Relaxed structures from a DFT study of a regular O atom near the interface of amorphous SiO2 on amorphous InGaZnO4 (model 2)

They can include metastable forms and reference structures, such as a clean host or a free molecule. Learned potentials proposed many of the starting structures, and made any amorphous part.

A reaction's end (Ga20HIn20O150Si35Zn20, charge +1), relaxed in r2SCAN:
246
Lattice="11 0 0 0 11 0 0 0 26.7144" pbc="T T T"
In 8.364 5.741 0.064
In 0.054 9.067 0.081
Zn 9.059 1.135 0.247
O 7.037 1.421 0.208
O 3.673 9.01 0.158
O 7.251 3.937 0.517
Zn 10.743 3.506 0.608
O 6.639 6.948 0.7
O 6.901 9.574 0.966
O 9.819 10.549 1.035
Ga 2.63 10.542 1.147
Zn 2.689 7.55 1.249
O 9.791 7.825 1.298
Zn 6.146 0.37 1.548
Zn 2.37 2.557 1.726
O 3.963 6.214 1.686
O 9.554 2.411 1.784
O 1.528 9.171 1.796
O 4.297 10.995 1.854
O 1.022 4.069 2.02
O 9.044 5.338 2.062
O 1.671 0.851 2.172
In 8.587 9.207 2.334
Zn 10.697 6.514 2.354
Zn 10.609 0.744 2.454
In 7.891 3.409 2.572
In 5.71 6.637 2.606
O 3.578 3.328 2.932
O 1.483 6.82 2.91
O 6.576 1.862 3.219
In 2.833 5.226 3.193
O 7.469 7.611 3.443
Ga 4.536 10.194 3.527
O 6.738 5.022 3.624
Ga 1.621 8.56 3.639
O 8.926 10.827 3.561
O 3.525 8.686 3.715
O 6.36 10.18 3.726
In 0.057 3.605 3.803
Ga 8.48 5.949 3.836
Zn 4.799 2.349 4.013
O 0.161 1.628 4.234
Zn 1.919 0.82 4.297
O 9.123 4.046 4.376
O 4.43 6.225 4.418
O 10.065 6.703 4.404
O 3.86 0.594 4.52
Ga 7.345 0.637 4.485
O 0.913 9.994 4.602
O 1.545 4.627 5.06
Zn 6.886 8.644 5.115
Zn 10.084 0.106 5.154
Ga 5.717 5.111 5.327
Ga 3.704 7.685 5.465
O 1.775 7.751 5.538
O 8.631 1.365 5.648
O 4.562 3.602 5.578
O 5.028 8.999 5.933
Ga 2.758 3.603 6.127
In 0.223 6.326 6.135
O 6.638 6.716 6.099
O 8.294 9.568 6.084
O 6.184 0.952 6.199
O 2.333 1.792 6.259
In 9.035 3.259 6.428
O 7.028 4.208 6.396
In 4.312 0.049 6.531
Ga 1.079 9.466 6.457
O 10.98 10.964 6.917
O 3.978 6.659 7.031
O 9.528 5.307 7.09
O 2.688 9.856 7.249
Zn 7.878 0.398 7.307
Zn 6.148 2.676 7.273
Ga 7.718 5.789 7.311
Ga 0.876 1.48 7.413
O 10.889 3.027 7.423
O 10.851 8.308 7.427
Zn 5.569 7.738 7.485
Ga 9.03 8.832 7.571
O 2.8 4.108 7.882
O 8.031 2.27 8.13
O 1.052 6.081 8.18
O 8.177 7.394 8.338
Ga 2.958 5.949 8.362
O 4.417 0.608 8.578
Zn 0.048 4.47 8.731
O 8.362 10.119 8.776
Zn 3.332 2.499 8.858
O 5.388 3.051 8.997
O 5.406 8.745 9.033
O 1.664 1.419 9.076
O 7.172 5.233 9.051
Ga 0.643 7.807 9.221
In 3.517 9.702 9.174
O 2.557 7.733 9.536
Ga 8.585 2.688 9.818
O 4.15 5.742 9.806
Ga 8.692 6.162 9.806
Ga 5.638 4.635 9.912
O 0.488 9.566 10.02
Zn 9.813 10.56 10.026
O 9.953 1.496 10.145
O 9.472 4.374 10.146
O 10.303 7.061 10.22
In 7.005 8.935 10.306
In 5.254 1.331 10.434
Ga 0.685 1.973 10.506
O 3.664 2.629 10.835
O 1.023 3.808 10.789
O 7.336 2.14 11.098
Ga 3.683 7.071 11.127
O 3.475 10.588 11.053
O 7.859 7.109 11.169
O 6.075 10.614 11.314
O 8.709 9.728 11.519
Ga 2.719 3.91 11.644
O 5.892 4.728 11.74
In 1.55 10.102 11.734
Zn 10.556 4.66 11.906
O 5.289 7.86 11.854
O 0.895 1.091 12.088
O 2.965 5.676 12.229
In 9.639 7.934 12.241
O 2.693 8.258 12.268
In 7.612 0.387 12.447
Zn 6.908 3.379 12.669
O 10.764 6.291 12.833
In 6.67 6.401 12.768
In 4.38 9.639 12.757
Zn 1.449 7.036 13.162
O 0.289 9.051 13.292
O 2.569 3.405 13.412
O 6.162 1.828 13.481
O 8.066 4.732 13.517
O 10.328 3.462 13.594
O 8.987 0.738 13.837
O 8.147 7.572 13.823
O 2.427 10.48 13.79
In 0.93 2.089 13.88
O 5.592 10.467 14.193
In 3.444 5.06 14.257
O 5.261 6.2 14.407
Si 1.123 9.843 14.477
Si 9.162 4.097 14.563
Si 5.598 0.985 14.758
O 0.156 0.059 14.994
O 2.152 6.492 15.067
Si 9.512 10.988 15.135
O 4.141 1.528 15.239
Si 8.155 8.105 15.349
O 8.931 9.507 15.315
O 8.287 3.029 15.42
O 4.013 8.22 15.616
O 1.614 2.462 15.725
O 9.84 5.017 15.738
Si 5.284 7.216 15.707
O 6.592 8.119 15.806
O 1.423 8.905 15.751
O 6.588 1.151 16.047
Si 2.505 7.751 16.044
Si 3.138 2.4 16.136
O 3.843 3.976 16.164
O 9.181 0.791 16.49
Si 7.976 1.862 16.487
O 8.888 7.255 16.495
O 5.07 6.206 16.959
Si 9.38 5.837 17.063
Si 4.629 4.729 17.43
O 2.522 7.484 17.625
O 3.127 1.935 17.672
O 5.895 3.864 17.849
O 8.189 5.088 17.864
O 7.976 2.434 17.999
O 10.525 6.133 18.171
O 0.687 0.792 18.428
Si 7.382 3.844 18.495
O 3.638 4.812 18.678
Si 1.977 1.769 18.786
Si 2.539 7.895 19.188
O 1.373 3.186 19.271
O 9.821 9.767 19.286
O 2.939 9.439 19.446
Si 10.804 0.05 19.578
Si 10.826 6.522 19.72
O 1.09 7.52 19.775
O 2.842 1.066 19.967
O 3.611 7.034 20.021
O 7.356 3.906 20.107
Si 3.786 5.444 20.17
O 9.869 1.103 20.408
O 9.655 7.399 20.449
O 0.109 5.136 20.533
Si 2.503 10.587 20.508
Si 9.264 8.96 20.62
O 0.907 10.492 20.642
Si 1.245 3.981 20.676
O 5.243 5.263 20.782
O 7.663 9.031 20.965
O 2.644 4.722 21.051
Si 6.515 4.483 21.366
O 0.97 2.848 21.802
Si 9.392 0.551 21.861
O 9.771 9.922 21.898
O 7.769 0.498 22.024
O 3.141 10.466 21.964
O 7.401 5.514 22.22
Si 7.201 9.974 22.219
O 5.942 3.277 22.275
O 5.606 9.864 22.307
O 10.066 1.469 23
Si 4.359 10.647 22.968
Si 0.485 2.243 23.21
O 4.855 1.131 23.312
O 9.661 4.955 23.412
O 8.941 7.381 23.405
Si 8.318 5.868 23.501
Si 5.344 2.638 23.61
O 7.666 9.542 23.75
O 1.43 1.203 24.044
O 4.005 3.384 24.194
O 0.506 3.461 24.261
O 1.003 5.99 24.277
O 3.897 9.935 24.345
Si 8.912 8.653 24.397
Si 10.825 4.887 24.51
H 6.249 8.873 24.58
O 6.493 2.738 24.762
O 3.341 7.334 24.793
O 7.557 5.656 24.884
O 10.286 9.29 24.86
Si 2.128 6.376 25.377
O 5.733 8.53 25.369
Si 3.986 8.707 25.353
Si 1.268 1.257 25.675
Si 3.514 3.525 25.728
O 8.201 8.174 25.815
O 2.817 4.973 25.923
O 10.256 4.925 26.052
O 10.844 1.799 26.224
O 2.418 2.378 26.258
O 1.645 10.799 26.275
Si 6.401 2.846 26.384
O 1.381 7.216 26.534
O 4.802 3.153 26.677
Si 6.85 8.345 26.664

A reaction's end (Ga20HIn20O150Si35Zn20, charge +1), relaxed in HSE06:
246
Lattice="11 0 0 0 11 0 0 0 26.7144" pbc="T T T"
O 6.984 1.375 0.126
In 8.348 5.653 0.057
In 0.064 9.073 0.092
O 3.637 9.062 0.133
Zn 9.044 1.143 0.227
O 7.245 3.874 0.511
Zn 10.729 3.508 0.63
O 6.695 6.873 0.677
O 6.893 9.456 0.928
O 9.798 10.551 0.988
Zn 5.968 0.14 1.113
Ga 2.597 10.555 1.13
Zn 2.72 7.589 1.237
O 9.825 7.859 1.315
O 9.507 2.394 1.742
O 4.007 6.269 1.708
O 4.267 0.019 1.843
Zn 2.344 2.59 1.764
O 1.523 9.188 1.803
O 0.986 4.082 2.042
O 9.053 5.332 2.043
O 1.661 0.87 2.157
Zn 10.736 6.529 2.335
In 8.58 9.222 2.297
Zn 10.584 0.765 2.448
In 7.912 3.414 2.604
In 5.763 6.659 2.598
O 1.525 6.847 2.915
O 3.551 3.374 2.962
In 2.885 5.286 3.214
O 6.605 1.99 3.353
O 7.498 7.634 3.432
Ga 4.567 10.259 3.53
O 8.947 10.827 3.533
O 6.773 5.067 3.635
Ga 1.654 8.591 3.645
O 3.546 8.754 3.734
Ga 8.512 5.969 3.809
O 6.374 10.195 3.762
In 0.11 3.641 3.866
Zn 4.812 2.406 4.029
O 0.165 1.657 4.218
Zn 1.921 0.838 4.307
Ga 7.361 0.667 4.443
O 9.159 4.056 4.366
O 4.465 6.277 4.421
O 10.102 6.688 4.385
O 3.871 0.633 4.535
O 0.931 10.015 4.61
O 1.57 4.675 5.08
Zn 6.904 8.678 5.12
Zn 10.092 0.111 5.152
Ga 5.747 5.152 5.33
Ga 3.727 7.726 5.471
O 1.795 7.789 5.538
O 8.63 1.356 5.642
O 4.574 3.671 5.586
O 5.047 9.023 5.964
Ga 2.784 3.649 6.145
In 0.25 6.374 6.122
O 6.65 6.732 6.123
O 8.331 9.572 6.091
O 6.185 0.97 6.247
O 2.334 1.849 6.258
In 9.017 3.255 6.397
O 7.053 4.23 6.402
In 4.336 0.065 6.546
Ga 1.105 9.503 6.466
O 0.013 10.998 6.911
O 3.965 6.7 7.042
O 9.55 5.325 7.07
Zn 7.873 0.401 7.298
Zn 6.165 2.701 7.287
Ga 7.741 5.803 7.319
O 2.711 9.887 7.266
Ga 0.885 1.524 7.409
O 10.866 3.043 7.375
O 10.876 8.344 7.435
Zn 5.567 7.751 7.501
Ga 9.052 8.845 7.579
O 2.82 4.145 7.897
O 8.05 2.288 8.133
O 1.048 6.11 8.168
O 8.213 7.4 8.334
Ga 2.955 5.981 8.375
O 4.409 0.626 8.601
Zn 10.93 4.543 8.615
O 8.372 10.125 8.781
Zn 3.324 2.54 8.892
O 5.4 3.08 9.013
O 1.644 1.49 9.082
O 7.17 5.274 9.058
O 5.422 8.761 9.055
Ga 0.642 7.831 9.233
In 3.539 9.71 9.184
O 2.55 7.749 9.547
Ga 8.596 2.707 9.819
O 4.152 5.774 9.819
Ga 8.682 6.202 9.823
Ga 5.639 4.67 9.919
O 0.485 9.583 10.044
Zn 9.816 10.58 10.036
O 9.478 4.402 10.124
O 9.951 1.516 10.177
O 10.295 7.095 10.23
In 7.017 8.982 10.309
In 5.276 1.362 10.418
Ga 0.68 1.995 10.537
O 3.701 2.651 10.864
O 1.035 3.791 10.902
O 7.348 2.165 11.105
O 3.461 10.564 11.063
Ga 3.669 7.073 11.153
O 7.844 7.151 11.181
O 6.081 10.652 11.303
O 8.701 9.75 11.529
Ga 2.732 3.895 11.699
O 5.918 4.762 11.744
In 1.544 10.104 11.751
Zn 10.566 4.678 11.916
O 5.263 7.87 11.888
O 0.904 1.093 12.111
O 2.978 5.669 12.258
In 9.622 7.957 12.252
O 2.671 8.255 12.281
In 7.612 0.416 12.439
Zn 6.896 3.396 12.683
O 10.739 6.317 12.833
In 6.654 6.431 12.777
In 4.361 9.643 12.756
Zn 1.425 7.051 13.185
O 0.278 9.055 13.307
O 6.175 1.827 13.493
O 2.599 3.412 13.472
O 10.32 3.455 13.614
O 8.053 4.724 13.566
O 8.127 7.583 13.837
O 2.414 10.473 13.802
O 8.939 0.684 13.88
In 0.937 2.111 13.887
O 5.553 10.472 14.187
In 3.442 5.09 14.283
O 5.255 6.216 14.432
Si 1.111 9.848 14.488
Si 9.156 4.078 14.585
Si 5.594 0.981 14.757
O 0.139 0.054 15.007
O 2.146 6.508 15.084
O 4.153 1.549 15.246
Si 9.503 10.954 15.165
Si 8.141 8.089 15.371
O 8.961 9.463 15.37
O 8.303 3.002 15.451
O 1.615 2.434 15.739
Si 5.277 7.226 15.732
O 4.006 8.225 15.655
O 9.845 4.99 15.76
O 6.581 8.132 15.828
O 1.417 8.915 15.765
O 6.584 1.124 16.047
Si 3.139 2.406 16.138
Si 2.495 7.763 16.061
O 3.824 3.989 16.181
O 9.165 0.752 16.521
Si 7.968 1.828 16.497
O 8.837 7.202 16.509
O 5.065 6.21 16.978
Si 9.374 5.806 17.076
Si 4.628 4.731 17.436
O 2.498 7.487 17.641
O 3.139 1.936 17.675
O 5.9 3.864 17.82
O 8.219 5.037 17.905
O 7.944 2.391 18.013
O 10.522 6.141 18.169
O 0.701 0.791 18.427
Si 7.369 3.808 18.494
O 3.66 4.808 18.7
Si 1.989 1.77 18.782
Si 2.522 7.893 19.199
O 1.38 3.183 19.268
O 9.841 9.767 19.27
O 2.914 9.437 19.458
Si 10.813 0.055 19.565
Si 10.82 6.517 19.715
O 1.077 7.517 19.791
O 2.841 1.059 19.966
O 3.596 7.037 20.029
O 7.304 3.865 20.102
Si 3.78 5.451 20.184
O 9.855 1.093 20.381
O 9.643 7.401 20.435
O 0.102 5.131 20.52
Si 2.491 10.589 20.514
Si 9.265 8.959 20.58
Si 1.241 3.98 20.667
O 0.893 10.51 20.657
O 5.23 5.284 20.814
O 7.646 9.05 20.877
O 2.632 4.726 21.051
Si 6.485 4.458 21.361
Si 9.393 0.559 21.835
O 0.955 2.844 21.785
O 9.71 9.915 21.889
O 7.763 0.513 21.996
O 3.139 10.464 21.961
Si 7.172 10.009 22.089
O 7.408 5.457 22.208
O 5.894 3.254 22.256
O 5.605 9.879 22.28
O 10.056 1.47 22.974
Si 4.343 10.632 22.981
Si 0.477 2.249 23.197
O 4.853 1.112 23.321
O 8.881 7.381 23.336
O 9.688 4.989 23.398
Si 8.314 5.839 23.48
Si 5.309 2.631 23.602
O 7.647 9.54 23.711
O 1.405 1.207 24.034
O 3.97 3.368 24.18
O 0.501 3.471 24.233
H 6.834 9.242 24.201
O 1.011 5.998 24.292
O 3.903 9.909 24.337
Si 8.968 8.569 24.401
Si 10.836 4.897 24.51
O 6.465 2.758 24.739
O 3.354 7.331 24.813
O 10.32 9.233 24.823
O 7.578 5.638 24.867
Si 2.143 6.391 25.386
O 5.724 8.495 25.379
Si 4.075 8.684 25.362
Si 1.241 1.276 25.666
Si 3.489 3.523 25.716
O 8.207 8.163 25.773
O 2.818 4.975 25.921
O 10.251 4.917 26.038
O 10.818 1.827 26.19
O 2.394 2.385 26.244
O 1.597 10.819 26.27
Si 6.37 2.829 26.362
O 1.388 7.216 26.545
Si 6.801 8.251 26.573
O 4.779 3.138 26.655

A reaction's end (Ga20HIn20O150Si35Zn20, charge +1), relaxed in HSE06:
246
Lattice="11 0 0 0 11 0 0 0 26.7144" pbc="T T T"
In 8.322 5.673 0.029
O 3.686 9.02 0.136
In 0.063 9.076 0.087
Zn 9.053 1.126 0.219
O 7.01 1.388 0.193
O 7.233 3.897 0.512
Zn 10.721 3.508 0.611
O 6.653 6.921 0.69
O 6.921 9.535 0.965
O 9.825 10.558 1.023
Ga 2.627 10.567 1.147
Zn 2.713 7.57 1.238
O 9.843 7.868 1.34
Zn 6.129 0.314 1.51
O 9.515 2.4 1.744
Zn 2.346 2.597 1.73
O 3.99 6.242 1.711
O 1.55 9.185 1.79
O 4.291 10.986 1.865
O 0.98 4.087 2.033
O 9.027 5.344 2.026
O 1.679 0.876 2.167
Zn 10.724 6.498 2.327
In 8.612 9.215 2.33
Zn 10.606 0.774 2.434
In 7.898 3.404 2.574
In 5.739 6.641 2.608
O 1.507 6.835 2.908
O 3.545 3.357 2.954
O 6.579 1.891 3.242
In 2.862 5.266 3.212
O 7.481 7.618 3.438
Ga 4.531 10.215 3.547
O 6.754 5.036 3.624
Ga 1.634 8.575 3.634
O 8.921 10.824 3.557
O 3.527 8.709 3.737
O 6.352 10.197 3.726
In 0.088 3.631 3.845
Ga 8.497 5.952 3.801
Zn 4.792 2.371 4.012
O 0.157 1.65 4.209
Zn 1.916 0.834 4.302
O 9.135 4.04 4.348
O 4.449 6.249 4.426
O 10.086 6.667 4.384
O 3.862 0.609 4.544
Ga 7.343 0.646 4.473
O 0.923 10.004 4.6
Zn 10.091 0.127 5.144
O 1.559 4.657 5.067
Zn 6.894 8.654 5.115
Ga 5.735 5.128 5.325
Ga 3.708 7.704 5.471
O 1.776 7.773 5.537
O 8.623 1.365 5.639
O 4.571 3.637 5.572
O 5.037 9.011 5.941
Ga 2.775 3.633 6.133
In 0.234 6.362 6.122
O 6.635 6.715 6.115
O 8.297 9.569 6.095
O 6.184 0.958 6.216
O 2.32 1.837 6.248
In 9.016 3.256 6.399
O 7.043 4.215 6.395
In 4.331 0.049 6.548
Ga 1.093 9.491 6.458
O 0.004 10.991 6.901
O 3.956 6.696 7.044
O 9.537 5.313 7.065
Zn 7.88 0.398 7.303
Zn 6.161 2.688 7.284
Ga 7.728 5.793 7.314
O 2.701 9.872 7.26
Ga 0.878 1.514 7.407
O 10.861 3.037 7.38
O 10.86 8.337 7.429
Zn 5.561 7.743 7.494
Ga 9.036 8.838 7.577
O 2.819 4.139 7.882
O 8.041 2.277 8.131
O 1.038 6.099 8.165
O 8.198 7.389 8.325
Ga 2.945 5.974 8.373
O 4.41 0.616 8.59
Zn 10.934 4.529 8.632
O 8.366 10.117 8.781
Zn 3.319 2.537 8.884
O 5.393 3.07 9.006
O 5.416 8.76 9.042
O 1.644 1.48 9.076
O 7.161 5.262 9.051
Ga 0.632 7.825 9.229
In 3.529 9.7 9.182
O 2.541 7.739 9.541
Ga 8.588 2.694 9.82
O 4.145 5.765 9.815
Ga 8.672 6.191 9.817
Ga 5.632 4.659 9.916
O 0.476 9.576 10.041
Zn 9.803 10.57 10.044
O 9.468 4.392 10.123
O 9.95 1.508 10.165
O 10.283 7.088 10.219
In 6.998 8.968 10.318
In 5.267 1.355 10.417
Ga 0.677 1.986 10.531
O 3.693 2.648 10.854
O 1.029 3.788 10.883
O 7.34 2.152 11.103
O 3.454 10.559 11.056
Ga 3.667 7.065 11.151
O 7.837 7.139 11.175
O 6.068 10.646 11.301
O 8.686 9.739 11.53
Ga 2.724 3.892 11.692
O 5.917 4.753 11.738
In 1.539 10.097 11.747
Zn 10.559 4.666 11.917
O 5.264 7.868 11.878
O 0.902 1.089 12.106
In 9.617 7.949 12.249
O 2.977 5.662 12.255
O 2.671 8.249 12.275
In 7.591 0.401 12.453
Zn 6.9 3.39 12.68
O 10.742 6.312 12.819
In 6.654 6.42 12.776
In 4.353 9.638 12.758
Zn 1.426 7.043 13.185
O 0.278 9.049 13.3
O 6.167 1.83 13.494
O 2.593 3.404 13.461
O 10.321 3.452 13.611
O 8.058 4.72 13.557
O 8.128 7.574 13.831
O 2.413 10.466 13.795
O 8.944 0.684 13.866
In 0.934 2.102 13.887
O 5.563 10.475 14.175
In 3.44 5.074 14.284
O 5.255 6.204 14.423
Si 1.109 9.841 14.484
Si 9.158 4.077 14.585
Si 5.592 0.982 14.759
O 0.139 0.049 14.999
O 2.147 6.499 15.076
O 4.146 1.536 15.248
Si 9.501 10.954 15.156
O 8.301 3 15.445
Si 8.144 8.084 15.365
O 8.954 9.464 15.352
O 4.009 8.216 15.634
O 1.615 2.436 15.733
Si 5.278 7.215 15.723
O 9.848 4.991 15.756
O 6.583 8.121 15.818
O 1.419 8.905 15.756
O 6.584 1.127 16.046
Si 3.137 2.398 16.143
Si 2.5 7.755 16.053
O 3.83 3.978 16.18
O 9.165 0.752 16.511
Si 7.969 1.83 16.498
O 8.849 7.204 16.5
O 5.064 6.201 16.967
Si 9.382 5.809 17.076
Si 4.633 4.723 17.437
O 2.514 7.479 17.63
O 3.133 1.931 17.677
O 5.908 3.862 17.823
O 8.22 5.042 17.894
O 7.953 2.395 18.011
O 10.528 6.141 18.17
O 0.7 0.792 18.438
Si 7.379 3.813 18.497
O 3.666 4.802 18.7
Si 1.99 1.764 18.793
Si 2.543 7.889 19.189
O 1.392 3.18 19.282
O 9.837 9.768 19.285
O 2.942 9.432 19.437
Si 10.818 0.048 19.582
Si 10.833 6.521 19.717
O 1.101 7.509 19.78
O 2.857 1.054 19.967
O 3.62 7.034 20.017
O 7.325 3.88 20.104
Si 3.793 5.448 20.183
O 9.881 1.098 20.408
O 9.669 7.404 20.445
O 0.113 5.132 20.521
Si 2.514 10.577 20.501
Si 9.279 8.962 20.613
O 0.921 10.49 20.643
Si 1.252 3.985 20.676
O 5.239 5.273 20.815
O 7.681 9.032 20.958
O 2.642 4.734 21.055
Si 6.513 4.478 21.367
O 0.975 2.86 21.806
Si 9.406 0.547 21.858
O 9.783 9.921 21.891
O 3.162 10.441 21.95
O 7.788 0.491 22.029
O 7.423 5.503 22.196
Si 7.227 9.967 22.218
O 5.948 3.277 22.283
O 5.633 9.864 22.298
Si 4.379 10.637 22.949
O 10.078 1.468 22.992
Si 0.488 2.25 23.208
O 4.85 1.127 23.287
O 9.667 4.955 23.408
O 8.946 7.369 23.402
Si 8.323 5.86 23.483
Si 5.34 2.626 23.603
O 7.685 9.528 23.747
O 1.433 1.215 24.043
O 4.004 3.373 24.186
O 0.501 3.464 24.259
O 1.006 5.987 24.284
O 3.931 9.926 24.328
Si 8.923 8.635 24.397
Si 10.824 4.889 24.51
H 6.263 8.854 24.584
O 6.48 2.712 24.761
O 3.348 7.338 24.776
O 7.544 5.64 24.852
O 10.292 9.265 24.871
Si 4.002 8.704 25.34
Si 2.14 6.382 25.368
O 5.749 8.514 25.368
Si 1.27 1.275 25.67
Si 3.514 3.529 25.714
O 8.215 8.146 25.811
O 2.843 4.986 25.906
O 10.24 4.926 26.042
O 10.845 1.806 26.214
O 2.407 2.403 26.252
O 1.656 10.823 26.272
Si 6.38 2.812 26.378
O 1.404 7.221 26.527
O 4.79 3.141 26.667
Si 6.868 8.315 26.657
